Relaxed structures from a DFT study of these cases:
- bis(acetylacetonato)dioxomolybdenum adsorbed on a full inhibitor layer of acetylacetone (enol) (bound by Hacac → C5H7O2* + ½ H2; 3.3 per nm²) on bare Mo(110)
- the reaction MoO2(acac)2 → MoO(acac)2* + O* (MoO2(acac)2 = bis(acetylacetonato)dioxomolybdenum) at a full inhibitor layer of acetylacetone (enol) (bound by Hacac → C5H7O2* + ½ H2; 3.3 per nm²) on bare Mo(110)
- the reaction MoO2(acac)2 → C10H13MoO6* + H* (by C-H scission; MoO2(acac)2 = bis(acetylacetonato)dioxomolybdenum) at a full inhibitor layer of acetylacetone (enol) (bound by Hacac → C5H7O2* + ½ H2; 3.3 per nm²) on bare Mo(110)
- bis(acetylacetonato)dioxomolybdenum adsorbed on a full inhibitor layer of acetylacetone (enol) (bound by Hacac → C5H7O2* + ½ H2; 3.3 per nm²), less one molecule per cell, on bare Mo(110)
- the reaction MoO2(acac)2 → C10H13MoO6* + H* (by C-H scission; MoO2(acac)2 = bis(acetylacetonato)dioxomolybdenum) at a full inhibitor layer of acetylacetone (enol) (bound by Hacac → C5H7O2* + ½ H2; 3.3 per nm²), less one molecule per cell, on bare Mo(110)

They can include metastable forms and reference structures, such as a clean host or a free molecule. Learned potentials proposed many of the starting structures, and made any amorphous part.

A slab (C35H49Mo89O16), relaxed in r2SCAN+rVV10 with the first 44 atoms held:
189
Lattice="12.9631 0 0 -6.1003 11.8623 0 0 0 30" pbc="T T F"
Mo 6.482 0 6
Mo 9.15 0.539 6
Mo 11.819 1.078 6
Mo 1.525 1.618 6
Mo 4.194 2.157 6
Mo 6.863 2.696 6
Mo 9.532 3.235 6
Mo -0.762 3.774 6
Mo 1.906 4.314 6
Mo 4.575 4.853 6
Mo 7.244 5.392 6
Mo -3.05 5.931 6
Mo -0.381 6.47 6
Mo 2.288 7.01 6
Mo 4.957 7.549 6
Mo 7.625 8.088 6
Mo -2.669 8.627 6
Mo 0 9.166 6
Mo 2.669 9.706 6
Mo 5.338 10.245 6
Mo -4.957 10.784 6
Mo -2.288 11.323 6
Mo 0 0 8.223
Mo 2.669 0.539 8.223
Mo 5.338 1.078 8.223
Mo 8.007 1.618 8.223
Mo 10.676 2.157 8.223
Mo 0.381 2.696 8.223
Mo 3.05 3.235 8.223
Mo 5.719 3.774 8.223
Mo 8.388 4.314 8.223
Mo -1.906 4.853 8.223
Mo 0.763 5.392 8.223
Mo 3.431 5.931 8.223
Mo 6.1 6.47 8.223
Mo 8.769 7.01 8.223
Mo -1.525 7.549 8.223
Mo 1.144 8.088 8.223
Mo 3.813 8.627 8.223
Mo 6.482 9.166 8.223
Mo -3.813 9.706 8.223
Mo -1.144 10.245 8.223
Mo 1.525 10.784 8.223
Mo 4.194 11.323 8.223
Mo 9.129 0.518 10.435
Mo 11.808 1.079 10.425
Mo 6.856 2.678 10.401
Mo 9.526 3.288 10.426
Mo 1.895 4.36 10.432
Mo 7.251 5.399 10.444
Mo -3.013 5.927 10.437
Mo -0.36 6.476 10.445
Mo 7.653 8.064 10.391
Mo -2.674 8.642 10.417
Mo 5.366 10.247 10.447
Mo 1.539 1.603 10.457
Mo 4.19 2.151 10.48
Mo -0.746 3.77 10.453
Mo 4.593 4.853 10.49
Mo 2.289 7.017 10.501
Mo 4.954 7.529 10.471
Mo 0.013 9.207 10.495
Mo 2.694 9.725 10.498
Mo -4.948 10.803 10.503
Mo -2.294 11.309 10.469
Mo 0.367 11.853 10.47
Mo 8.015 1.668 12.521
Mo -1.477 7.533 12.53
Mo -0.041 0.112 12.613
Mo 5.241 1.073 12.583
Mo 10.649 2.167 12.55
Mo 0.378 2.757 12.608
Mo 2.932 3.218 12.59
Mo 8.325 4.328 12.607
Mo 8.744 7.03 12.629
Mo 3.882 8.751 12.618
Mo 6.473 9.084 12.56
Mo 2.587 0.576 12.734
Mo 5.859 3.789 12.691
Mo -1.873 4.942 12.717
Mo 0.741 5.353 12.739
Mo 3.446 5.953 12.734
Mo 6.087 6.508 12.679
Mo 1.236 8.066 12.697
Mo -3.837 9.752 12.686
Mo -1.084 10.274 12.657
Mo 4.18 11.439 12.699
Mo 1.639 10.827 12.861
O 1.823 6.565 13.908
O -0.642 8.578 14.136
O 5.256 2.388 14.209
O -1.505 3.236 14.165
O 9.502 5.477 14.156
O 5.674 11.25 14.189
O 1.26 0.285 14.337
O 2.382 9.168 14.259
O 4.938 6.32 14.374
C 7.531 9.755 14.423
O 0.14 10.942 14.378
O 2.816 11.799 14.409
C 9.244 2.357 14.476
C 3.936 2.778 14.524
C 3.819 4.239 14.453
C 5.169 4.92 14.539
C -2.877 7.804 14.48
C 6.029 9.958 14.534
C -1.441 7.539 14.634
C 8.349 1.208 14.662
C 10.674 2.204 14.682
C 9.107 6.74 14.704
H 8.794 3.302 14.81
O 0.601 4.46 14.802
C -4.517 10.875 14.775
H -3.188 8.769 14.895
H 7.776 8.891 15.035
H 3.061 4.657 15.114
H 3.509 0.966 15.513
C 2.124 9.016 15.551
C 0.106 10.464 15.597
H -1.971 10.672 15.65
H 12.3 1.229 15.673
C 3.387 2.031 15.695
H 6.999 4.555 15.674
H 3.598 7.466 15.711
H 6.483 0.899 15.75
C 11.24 1.433 15.822
H 2.326 2.231 15.836
C 5.923 4.62 15.827
H 0.112 6.581 15.753
C 5.429 9.554 15.847
H 10.708 0.492 15.935
C 7.483 1.285 15.892
H 7.257 6.728 15.853
C -0.938 6.931 15.888
H 4.378 9.834 15.862
C 8.335 6.712 15.995
H 5.531 8.483 16.014
H 7.373 2.324 16.189
H 5.591 3.674 16.25
H -1.64 6.166 16.204
C 1.109 9.709 16.181
C 2.84 7.961 16.311
C -4.25 10.891 16.27
C -1.141 10.738 16.351
Mo 0.305 4.573 16.539
H 3.93 2.287 16.616
H 5.731 5.413 16.555
H 8.595 5.821 16.57
H 2.124 7.202 16.63
H 8.614 7.573 16.607
H -3.924 9.919 16.644
H -3.54 11.649 16.583
H 7.972 0.74 16.71
H 11.136 2.016 16.738
H -0.877 7.681 16.687
H 5.918 10.092 16.67
H -5.206 11.133 16.751
H -1.14 11.75 16.769
H 8.907 3.627 16.886
O -1.603 4.182 16.927
O 2.275 5.055 17.044
H 3.29 8.378 17.216
H 0.964 9.462 17.226
H -1.29 10.029 17.165
O 0.591 2.871 17.627
H 4.311 6.211 17.816
C 9.27 3.695 17.909
C 10.59 4.396 17.937
C 2.85 4.683 18.117
H 9.384 2.667 18.27
O 0.197 5.646 18.305
C 1.487 2.664 18.536
H 8.531 4.197 18.533
H 1.539 0.543 18.593
C 3.962 5.559 18.612
C 2.515 3.535 18.856
H 4.791 4.979 19.018
C -2.019 5.229 19.006
C -0.788 5.859 19.115
C 1.321 1.372 19.271
H 3.566 6.188 19.416
H 0.281 1.26 19.584
H 3.141 3.288 19.703
H -2.762 5.411 19.77
H -0.305 7.827 19.762
H 1.981 1.305 20.133
C -0.505 6.846 20.204
H 0.398 6.552 20.744
H -1.334 6.936 20.904

A slab (C30H42Mo89O14), relaxed in r2SCAN+rVV10 with the first 44 atoms held:
175
Lattice="12.9631 0 0 -6.1003 11.8623 0 0 0 27.5" pbc="T T F"
Mo 6.482 0 6
Mo 9.15 0.539 6
Mo 11.819 1.078 6
Mo 1.525 1.618 6
Mo 4.194 2.157 6
Mo 6.863 2.696 6
Mo 9.532 3.235 6
Mo -0.762 3.774 6
Mo 1.906 4.314 6
Mo 4.575 4.853 6
Mo 7.244 5.392 6
Mo -3.05 5.931 6
Mo -0.381 6.47 6
Mo 2.288 7.01 6
Mo 4.957 7.549 6
Mo 7.625 8.088 6
Mo -2.669 8.627 6
Mo 0 9.166 6
Mo 2.669 9.706 6
Mo 5.338 10.245 6
Mo -4.957 10.784 6
Mo -2.288 11.323 6
Mo 0 0 8.223
Mo 2.669 0.539 8.223
Mo 5.338 1.078 8.223
Mo 8.007 1.618 8.223
Mo 10.676 2.157 8.223
Mo 0.381 2.696 8.223
Mo 3.05 3.235 8.223
Mo 5.719 3.774 8.223
Mo 8.388 4.314 8.223
Mo -1.906 4.853 8.223
Mo 0.763 5.392 8.223
Mo 3.431 5.931 8.223
Mo 6.1 6.47 8.223
Mo 8.769 7.01 8.223
Mo -1.525 7.549 8.223
Mo 1.144 8.088 8.223
Mo 3.813 8.627 8.223
Mo 6.482 9.166 8.223
Mo -3.813 9.706 8.223
Mo -1.144 10.245 8.223
Mo 1.525 10.784 8.223
Mo 4.194 11.323 8.223
Mo 9.142 0.513 10.423
Mo 11.812 1.067 10.407
Mo 1.541 1.606 10.444
Mo 6.842 2.674 10.432
Mo 9.512 3.256 10.418
Mo -0.738 3.76 10.412
Mo 1.899 4.358 10.394
Mo 7.671 8.06 10.444
Mo 5.36 10.235 10.436
Mo 6.499 0.001 10.469
Mo 4.209 2.17 10.459
Mo 4.571 4.868 10.501
Mo 7.258 5.394 10.487
Mo -3.01 5.938 10.488
Mo -0.382 6.472 10.503
Mo 2.279 7.025 10.455
Mo 4.95 7.534 10.46
Mo -2.673 8.606 10.455
Mo 0.005 9.167 10.499
Mo 2.676 9.691 10.464
Mo -4.962 10.789 10.517
Mo -2.315 11.32 10.464
Mo 10.705 2.147 12.522
Mo 0.381 2.785 12.547
Mo -0.05 0.108 12.608
Mo 8.084 1.693 12.629
Mo 2.914 3.239 12.581
Mo 8.329 4.273 12.605
Mo 0.771 5.504 12.574
Mo 3.798 8.635 12.553
Mo 6.455 9.087 12.555
Mo -1.132 10.282 12.577
Mo 4.161 11.295 12.636
Mo 2.592 0.649 12.662
Mo 5.248 1.089 12.675
Mo 5.768 3.683 12.721
Mo -1.914 4.837 12.727
Mo 3.398 5.909 12.688
Mo 6.048 6.502 12.712
Mo 8.758 6.997 12.735
Mo 1.535 10.781 12.738
Mo -1.636 7.669 12.815
Mo 1.232 8.168 12.766
Mo -3.823 9.684 12.828
O -0.037 11.388 13.93
O 8.799 0.117 14.149
O -1.251 3.159 14.055
O -0.826 6.014 14.089
O -2.086 9.287 14.094
O 7.96 5.645 14.243
O 5.595 11.268 14.178
O 1.294 0.212 14.27
O 5.192 2.367 14.336
O 4.823 6.32 14.345
C 3.774 4.24 14.416
C 9.42 2.429 14.529
C 5.941 9.971 14.53
C 10.855 2.155 14.632
C 3.859 2.771 14.56
C 5.112 4.93 14.559
C 7.377 9.753 14.569
C 8.441 1.359 14.721
C -2.062 5.62 14.725
C -4.518 10.757 14.659
C -2.949 6.789 14.754
H 9.044 3.387 14.908
C 8.606 6.63 14.937
O 0.993 7.857 14.885
Mo -0.168 9.604 14.989
H 3.037 4.664 15.091
H 1.313 5.316 15.206
H 7.619 8.885 15.152
H -2.59 7.612 15.371
H 4.02 9.649 15.375
C 5.061 9.403 15.606
H -0.489 1.207 15.675
H 5.135 8.318 15.668
H 6.68 0.756 15.787
C 11.433 1.491 15.836
C 3.233 2.187 15.791
H 2.146 2.283 15.762
H 3.486 1.137 15.869
C 7.574 1.351 15.928
C 5.723 4.706 15.929
H 6.797 4.86 15.946
C 1.583 7.328 15.936
C -3.822 10.705 15.986
H -2.95 11.335 15.988
H 10.865 0.593 16.074
H 7.289 2.381 16.144
H -1.072 4.23 16.06
C -1.887 4.948 16.058
C 1.409 5.868 16.142
H 6.868 7.227 16.084
C 7.937 7.059 16.203
H -3.483 9.695 16.216
O 1.414 10.179 16.233
H 5.53 3.687 16.255
H 10.157 4.43 16.346
O -0.957 11.07 16.253
H 5.256 5.397 16.644
H 8.416 7.941 16.627
O -0.811 8.337 16.569
H 5.307 9.841 16.584
H 11.372 2.175 16.692
H 3.611 2.699 16.685
H 0.458 5.74 16.664
H 8.128 0.957 16.791
H 2.203 5.452 16.762
H -1.693 5.715 16.814
H -4.516 11.037 16.77
H 8.061 6.251 16.938
C 2.208 8.074 16.914
C 2.14 9.473 16.995
C -0.978 11.07 17.53
H 5.478 1.316 17.614
H 3.434 11.042 17.625
H 2.731 7.537 17.694
C -0.94 8.629 17.81
C 2.875 10.217 18.068
C 4.982 0.544 18.199
H 3.922 0.809 18.264
C -0.958 9.921 18.324
H -0.303 6.733 18.567
H -2.048 6.969 18.568
H 3.554 9.575 18.626
C -1.091 7.466 18.748
H 2.141 10.653 18.752
H 5.385 0.52 19.211
H -1.026 10.044 19.396
H -1.057 7.784 19.789

A slab (C30H42Mo89O14, net moment 1.5 μB), relaxed in r2SCAN+rVV10 with the first 44 atoms held:
175
Lattice="12.9631 0 0 -6.1003 11.8623 0 0 0 27.5" pbc="T T F"
Mo 6.482 0 6
Mo 9.15 0.539 6
Mo 11.819 1.078 6
Mo 1.525 1.618 6
Mo 4.194 2.157 6
Mo 6.863 2.696 6
Mo 9.532 3.235 6
Mo -0.762 3.774 6
Mo 1.906 4.314 6
Mo 4.575 4.853 6
Mo 7.244 5.392 6
Mo -3.05 5.931 6
Mo -0.381 6.47 6
Mo 2.288 7.01 6
Mo 4.957 7.549 6
Mo 7.625 8.088 6
Mo -2.669 8.627 6
Mo 0 9.166 6
Mo 2.669 9.706 6
Mo 5.338 10.245 6
Mo -4.957 10.784 6
Mo -2.288 11.323 6
Mo 0 0 8.223
Mo 2.669 0.539 8.223
Mo 5.338 1.078 8.223
Mo 8.007 1.618 8.223
Mo 10.676 2.157 8.223
Mo 0.381 2.696 8.223
Mo 3.05 3.235 8.223
Mo 5.719 3.774 8.223
Mo 8.388 4.314 8.223
Mo -1.906 4.853 8.223
Mo 0.763 5.392 8.223
Mo 3.431 5.931 8.223
Mo 6.1 6.47 8.223
Mo 8.769 7.01 8.223
Mo -1.525 7.549 8.223
Mo 1.144 8.088 8.223
Mo 3.813 8.627 8.223
Mo 6.482 9.166 8.223
Mo -3.813 9.706 8.223
Mo -1.144 10.245 8.223
Mo 1.525 10.784 8.223
Mo 4.194 11.323 8.223
Mo 9.142 0.511 10.425
Mo 11.813 1.065 10.407
Mo 1.546 1.603 10.438
Mo 6.841 2.672 10.433
Mo 9.51 3.254 10.42
Mo -0.738 3.758 10.411
Mo 1.897 4.361 10.397
Mo 7.672 8.064 10.444
Mo -2.677 8.604 10.444
Mo 5.364 10.237 10.443
Mo 6.506 0.008 10.466
Mo 4.208 2.171 10.458
Mo 4.57 4.865 10.502
Mo 7.252 5.394 10.492
Mo -3.02 5.926 10.476
Mo -0.387 6.475 10.503
Mo 2.279 7.023 10.452
Mo 4.948 7.535 10.461
Mo 0.009 9.169 10.497
Mo 2.674 9.695 10.466
Mo -4.96 10.791 10.522
Mo -2.306 11.313 10.475
Mo 10.708 2.143 12.521
Mo 0.383 2.776 12.542
Mo 3.769 8.639 12.548
Mo -0.035 0.11 12.612
Mo 8.086 1.691 12.642
Mo 2.913 3.242 12.578
Mo 8.324 4.269 12.604
Mo 0.78 5.51 12.571
Mo 6.463 9.081 12.573
Mo -1.124 10.28 12.563
Mo 4.153 11.298 12.644
Mo 2.596 0.651 12.667
Mo 5.248 1.085 12.682
Mo 5.767 3.68 12.738
Mo -1.91 4.833 12.721
Mo 3.396 5.907 12.696
Mo 6.04 6.543 12.691
Mo 8.768 6.984 12.746
Mo -1.683 7.647 12.748
Mo 1.514 10.793 12.749
Mo 1.226 8.19 12.789
Mo -3.791 9.675 12.829
O -0.068 11.401 13.961
O -1.233 3.155 14.051
O -0.822 6.029 14.064
O -1.949 9.249 14.112
O 8.794 0.124 14.166
O 5.62 11.239 14.161
O 1.317 0.202 14.275
O 5.168 2.356 14.346
O 7.994 5.612 14.266
O 4.842 6.299 14.334
C 3.762 4.235 14.422
C 9.446 2.43 14.536
C 5.984 9.955 14.549
C 10.877 2.147 14.629
C 3.835 2.764 14.566
C 5.109 4.907 14.562
C 7.414 9.75 14.602
C 8.456 1.373 14.735
C -2.044 5.63 14.719
C -4.474 10.745 14.65
C -2.939 6.792 14.762
H 9.082 3.393 14.906
O 0.918 7.914 14.916
C 8.622 6.604 14.955
H 3.021 4.669 15.089
H 1.239 5.329 15.199
H 7.661 8.88 15.178
Mo -0.113 9.737 15.163
H -2.58 7.622 15.372
H 4.053 9.635 15.364
C 5.09 9.389 15.612
H -0.463 1.184 15.657
H 5.161 8.304 15.675
H 6.667 0.856 15.808
C 11.462 1.476 15.826
C 3.197 2.199 15.803
H 2.114 2.328 15.769
H -2.781 11.25 15.842
H 3.414 1.142 15.899
C 7.598 1.39 15.948
C 5.709 4.689 15.937
C 1.562 7.344 15.922
C -3.702 10.697 15.932
H 6.78 4.861 15.96
H 10.888 0.582 16.067
H -1.043 4.244 16.054
C -1.859 4.961 16.053
C 1.361 5.887 16.129
H 6.876 7.205 16.086
H 7.376 2.431 16.185
C 7.944 7.036 16.215
H -3.432 9.673 16.193
H 5.531 3.666 16.259
H 10.187 4.441 16.342
O 1.493 10.21 16.351
O -0.872 11.246 16.407
H 8.421 7.917 16.642
H 5.322 9.826 16.593
H 11.412 2.158 16.685
H 3.586 2.714 16.69
H 5.226 5.372 16.65
H 2.166 5.462 16.728
H 0.426 5.769 16.681
O -0.764 8.503 16.725
H -4.306 11.125 16.744
H 8.134 0.946 16.797
H -1.668 5.729 16.812
H 8.061 6.228 16.949
C 2.26 8.05 16.884
C 2.227 9.439 17.052
H 2.815 7.468 17.609
C -0.922 11.24 17.68
H 5.545 1.48 17.769
H 3.524 10.976 17.759
C -0.915 8.795 17.962
C 2.993 10.106 18.151
C 5.021 0.716 18.34
H 3.961 0.988 18.357
C -0.921 10.089 18.475
H -2.045 7.115 18.621
H 3.702 9.432 18.629
H -0.302 6.906 18.732
C -1.113 7.624 18.877
H 2.282 10.472 18.899
H 5.382 0.695 19.368
H -1.016 10.213 19.545
H -1.151 7.925 19.922

A slab (C30H42Mo89O14), relaxed in r2SCAN+rVV10 with the first 44 atoms held:
175
Lattice="12.9631 0 0 -6.1003 11.8623 0 0 0 27.5" pbc="T T F"
Mo 6.482 0 6
Mo 9.15 0.539 6
Mo 11.819 1.078 6
Mo 1.525 1.618 6
Mo 4.194 2.157 6
Mo 6.863 2.696 6
Mo 9.532 3.235 6
Mo -0.762 3.774 6
Mo 1.906 4.314 6
Mo 4.575 4.853 6
Mo 7.244 5.392 6
Mo -3.05 5.931 6
Mo -0.381 6.47 6
Mo 2.288 7.01 6
Mo 4.957 7.549 6
Mo 7.625 8.088 6
Mo -2.669 8.627 6
Mo 0 9.166 6
Mo 2.669 9.706 6
Mo 5.338 10.245 6
Mo -4.957 10.784 6
Mo -2.288 11.323 6
Mo 0 0 8.223
Mo 2.669 0.539 8.223
Mo 5.338 1.078 8.223
Mo 8.007 1.618 8.223
Mo 10.676 2.157 8.223
Mo 0.381 2.696 8.223
Mo 3.05 3.235 8.223
Mo 5.719 3.774 8.223
Mo 8.388 4.314 8.223
Mo -1.906 4.853 8.223
Mo 0.763 5.392 8.223
Mo 3.431 5.931 8.223
Mo 6.1 6.47 8.223
Mo 8.769 7.01 8.223
Mo -1.525 7.549 8.223
Mo 1.144 8.088 8.223
Mo 3.813 8.627 8.223
Mo 6.482 9.166 8.223
Mo -3.813 9.706 8.223
Mo -1.144 10.245 8.223
Mo 1.525 10.784 8.223
Mo 4.194 11.323 8.223
Mo 9.145 0.514 10.421
Mo 11.813 1.066 10.406
Mo 1.541 1.606 10.444
Mo 6.844 2.674 10.434
Mo 9.514 3.257 10.416
Mo -0.744 3.755 10.405
Mo 1.895 4.358 10.392
Mo 5.361 10.236 10.43
Mo 6.499 0.004 10.475
Mo 4.205 2.17 10.459
Mo 4.589 4.864 10.481
Mo 7.267 5.394 10.464
Mo -3.008 5.941 10.49
Mo -0.384 6.477 10.503
Mo 2.278 7.028 10.465
Mo 4.955 7.535 10.466
Mo 7.663 8.049 10.452
Mo -2.67 8.615 10.457
Mo 0.004 9.174 10.507
Mo 2.68 9.69 10.472
Mo -4.961 10.79 10.51
Mo -2.315 11.324 10.466
Mo 10.708 2.15 12.521
Mo 6.469 9.1 12.538
Mo -0.045 0.103 12.607
Mo 8.093 1.701 12.627
Mo 0.381 2.779 12.55
Mo 2.906 3.251 12.585
Mo 8.317 4.281 12.59
Mo 0.741 5.459 12.569
Mo 3.84 8.658 12.562
Mo -1.129 10.296 12.591
Mo 4.165 11.309 12.639
Mo 2.594 0.644 12.658
Mo 5.25 1.101 12.675
Mo 5.758 3.712 12.681
Mo -1.907 4.843 12.725
Mo 3.451 5.915 12.672
Mo 8.768 7.009 12.728
Mo 1.544 10.791 12.736
Mo 6.067 6.4 12.779
Mo -1.633 7.673 12.801
Mo 1.218 8.188 12.813
Mo -3.829 9.697 12.846
H 1.939 6.424 13.608
O -0.016 11.395 13.938
O 8.8 0.141 14.144
O -1.254 3.162 14.053
O -0.837 6.031 14.074
O -2.097 9.279 14.09
O 7.928 5.683 14.226
O 5.6 11.27 14.176
O 1.291 0.209 14.269
O 5.201 2.437 14.304
C 3.736 4.289 14.436
O 4.774 6.398 14.377
C 9.418 2.446 14.536
C 7.373 9.744 14.549
C 5.932 9.969 14.523
C 10.851 2.165 14.635
C 3.867 2.825 14.553
C 5.058 5.015 14.578
C 8.439 1.377 14.723
C -2.062 5.62 14.727
C -4.53 10.76 14.686
C -2.96 6.782 14.765
H 9.05 3.406 14.917
C 8.596 6.645 14.941
O 1.039 7.953 14.899
Mo -0.183 9.603 14.979
H 2.974 4.7 15.105
H 7.611 8.883 15.142
H -2.597 7.606 15.378
H 4.005 9.659 15.382
H 0.939 5.364 15.469
C 5.049 9.416 15.605
H -0.494 1.215 15.676
H 2.181 2.195 15.738
H 5.118 8.333 15.684
H 6.661 0.776 15.769
H 3.608 1.143 15.799
C 11.429 1.499 15.838
C 3.271 2.174 15.763
C 7.55 1.378 15.916
C 5.704 4.766 15.929
H 6.782 4.883 15.918
H -1.029 4.242 16.041
C 1.561 7.331 16.007
H 10.859 0.603 16.078
H 7.259 2.411 16.114
C -1.831 4.974 16.064
H 6.862 7.267 16.085
O 1.358 10.237 16.138
C -3.93 10.711 16.065
C 1.469 5.995 16.164
C 7.929 7.084 16.203
H -3.439 9.755 16.249
O -1.069 11.068 16.222
H -3.194 11.484 16.201
H 5.487 3.753 16.257
H 10.218 4.486 16.415
O -0.859 8.364 16.524
H 8.421 7.959 16.627
H 5.294 9.864 16.578
H 11.37 2.184 16.693
H 3.613 2.682 16.673
H 5.275 5.467 16.655
H 8.092 0.995 16.789
H -1.561 5.755 16.779
H -4.73 10.848 16.806
H 8.043 6.275 16.937
H 1.93 5.542 17.032
C 2.182 8.184 16.981
C 2.062 9.537 16.997
C -1.035 11.067 17.497
H 5.415 1.311 17.617
H 3.381 11.117 17.561
H 2.744 7.698 17.768
C -0.908 8.635 17.775
C 2.737 10.375 18.04
C 4.901 0.532 18.178
H 3.84 0.798 18.212
C -0.927 9.924 18.293
H -0.219 6.729 18.4
H -1.953 6.971 18.601
H 1.983 10.924 18.612
C -0.977 7.456 18.696
H 3.337 9.771 18.719
H 5.274 0.495 19.2
H -0.931 10.047 19.367
H -0.837 7.75 19.734

A slab (C30H42Mo89O14, net moment 1.6 μB), relaxed in r2SCAN+rVV10 with the first 44 atoms held:
175
Lattice="12.9631 0 0 -6.1003 11.8623 0 0 0 27.5" pbc="T T F"
Mo 6.482 0 6
Mo 9.15 0.539 6
Mo 11.819 1.078 6
Mo 1.525 1.618 6
Mo 4.194 2.157 6
Mo 6.863 2.696 6
Mo 9.532 3.235 6
Mo -0.762 3.774 6
Mo 1.906 4.314 6
Mo 4.575 4.853 6
Mo 7.244 5.392 6
Mo -3.05 5.931 6
Mo -0.381 6.47 6
Mo 2.288 7.01 6
Mo 4.957 7.549 6
Mo 7.625 8.088 6
Mo -2.669 8.627 6
Mo 0 9.166 6
Mo 2.669 9.706 6
Mo 5.338 10.245 6
Mo -4.957 10.784 6
Mo -2.288 11.323 6
Mo 0 0 8.223
Mo 2.669 0.539 8.223
Mo 5.338 1.078 8.223
Mo 8.007 1.618 8.223
Mo 10.676 2.157 8.223
Mo 0.381 2.696 8.223
Mo 3.05 3.235 8.223
Mo 5.719 3.774 8.223
Mo 8.388 4.314 8.223
Mo -1.906 4.853 8.223
Mo 0.763 5.392 8.223
Mo 3.431 5.931 8.223
Mo 6.1 6.47 8.223
Mo 8.769 7.01 8.223
Mo -1.525 7.549 8.223
Mo 1.144 8.088 8.223
Mo 3.813 8.627 8.223
Mo 6.482 9.166 8.223
Mo -3.813 9.706 8.223
Mo -1.144 10.245 8.223
Mo 1.525 10.784 8.223
Mo 4.194 11.323 8.223
Mo 9.146 0.514 10.424
Mo 11.813 1.064 10.409
Mo 1.544 1.604 10.439
Mo 6.842 2.671 10.436
Mo 9.513 3.256 10.42
Mo -0.743 3.754 10.406
Mo 1.895 4.36 10.394
Mo -2.675 8.609 10.441
Mo 5.364 10.236 10.438
Mo 6.508 0.01 10.472
Mo 4.204 2.171 10.458
Mo 4.587 4.864 10.483
Mo 7.262 5.394 10.47
Mo -3.017 5.93 10.477
Mo -0.386 6.477 10.506
Mo 2.279 7.024 10.464
Mo 4.954 7.538 10.467
Mo 7.661 8.053 10.454
Mo 0.011 9.172 10.499
Mo 2.678 9.694 10.474
Mo -4.962 10.79 10.511
Mo -2.305 11.315 10.477
Mo 10.709 2.151 12.524
Mo 0.379 2.775 12.548
Mo -0.036 0.101 12.61
Mo 8.092 1.7 12.639
Mo 2.903 3.255 12.585
Mo 8.309 4.278 12.59
Mo 0.744 5.468 12.572
Mo 3.81 8.665 12.555
Mo 6.484 9.098 12.556
Mo -1.127 10.29 12.561
Mo 4.151 11.31 12.646
Mo 2.591 0.649 12.661
Mo 5.241 1.098 12.681
Mo 5.751 3.709 12.7
Mo -1.911 4.842 12.723
Mo 3.457 5.908 12.678
Mo 8.783 7.01 12.732
Mo -1.672 7.66 12.738
Mo 1.513 10.8 12.747
Mo 6.06 6.428 12.763
Mo 1.22 8.204 12.837
Mo -3.803 9.699 12.84
H 1.939 6.475 13.598
O -0.067 11.403 13.969
O -1.242 3.163 14.054
O -0.848 6.054 14.054
O -1.97 9.256 14.099
O 8.79 0.143 14.158
O 7.937 5.68 14.229
O 5.61 11.256 14.167
O 1.312 0.206 14.275
O 5.164 2.422 14.32
C 3.722 4.29 14.442
O 4.791 6.381 14.376
C 9.437 2.446 14.542
C 5.962 9.969 14.546
C 10.869 2.161 14.636
C 3.834 2.823 14.57
C 5.058 4.993 14.579
C 7.393 9.757 14.602
C 8.45 1.387 14.736
C -2.059 5.637 14.724
C -4.491 10.751 14.667
C -2.965 6.792 14.776
H 9.077 3.41 14.917
O 0.938 7.988 14.928
C 8.597 6.637 14.954
H 2.962 4.716 15.105
H 7.634 8.891 15.184
Mo -0.113 9.747 15.183
H 0.834 5.376 15.431
H -2.596 7.625 15.377
H 4.016 9.651 15.353
C 5.054 9.402 15.599
H -0.473 1.198 15.663
H 5.118 8.318 15.664
H 6.646 0.869 15.789
C 11.453 1.491 15.833
C 3.219 2.216 15.797
H 2.131 2.288 15.766
H 3.497 1.172 15.875
C 7.578 1.4 15.94
C 5.703 4.742 15.929
H 6.779 4.874 15.919
H -2.847 11.296 15.91
H -1.029 4.254 16.045
C 1.504 7.323 15.997
C -3.747 10.706 15.965
H 10.877 0.6 16.08
C -1.817 5.001 16.067
C 1.39 5.985 16.123
H 6.854 7.258 16.087
H 7.359 2.442 16.18
H 5.501 3.723 16.247
C 7.92 7.07 16.213
H -3.442 9.688 16.21
O 1.471 10.251 16.311
H 10.227 4.531 16.428
O -0.919 11.237 16.423
H 8.412 7.937 16.65
H 5.278 9.836 16.582
H 11.407 2.178 16.688
H 3.579 2.738 16.692
H 5.265 5.433 16.661
O -0.802 8.533 16.716
H 8.103 0.945 16.789
H -1.529 5.785 16.775
H -4.386 11.091 16.772
H 8.024 6.253 16.939
H 1.872 5.504 16.965
C 2.208 8.107 16.978
C 2.168 9.458 17.093
H 2.779 7.546 17.708
H 3.528 10.975 17.728
C -0.921 11.234 17.698
H 5.515 1.477 17.8
C -0.848 8.797 17.968
C 2.907 10.192 18.169
C 4.99 0.703 18.36
H 3.927 0.961 18.354
C -0.837 10.086 18.492
H -0.178 6.888 18.582
H -1.917 7.116 18.717
H 3.536 9.527 18.76
H 2.186 10.687 18.828
C -0.951 7.606 18.866
H 5.332 0.685 19.394
H -0.861 10.204 19.566
H -0.85 7.877 19.915
